Relaxed surfaces of ThInSnSb (P21/m)

Miller indices refer to the conventional cell with roughly a = 4.5 Å, b = 4.3 Å, c = 11.7 Å, beta = 99.8°. A slab's termination, or an adsorbate's site, needn't be the most stable one. Unless it was free, the lattice is the bulk crystal's, which may come from another functional.

A (001) slab (2 In, 2 Sb, 2 Sn and 2 Th atoms), relaxed in r2SCAN with the first 4 atoms held:
8
Lattice="4.4054 0 0 0 4.4937 0 0 0 25.0794" pbc="T T F"
Sb 1.101 3.397 10.378
Th 3.304 1.157 11.352
Sn 1.101 1.082 13.838
Sn 3.304 3.412 13.809
In 1.101 1.153 7.939
In 3.304 3.401 7.914
Th 1.101 3.367 16.405
Sb 3.304 1.118 17.106

A (001) slab (4 In, 4 Sb, 4 Sn and 4 Th atoms), relaxed in r2SCAN with the first 6 atoms held:
16
Lattice="4.4937 0 0 0 8.8108 0 0 0 27.2584" pbc="T T F"
Th 1.157 1.101 11.352
Th 1.157 5.507 11.352
Sn 3.412 1.101 13.809
Sn 1.082 3.304 13.838
Sn 3.412 5.507 13.809
Sn 1.082 7.709 13.838
In 3.397 1.117 8.097
In 1.149 3.304 8.095
In 3.397 5.491 8.097
Sb 3.407 7.709 10.343
Sb 3.404 3.304 10.505
Th 3.396 7.709 16.322
Th 3.36 3.304 16.414
Sb 1.101 1.073 17.259
Sb 1.101 5.536 17.259
In 1.509 7.709 19.431
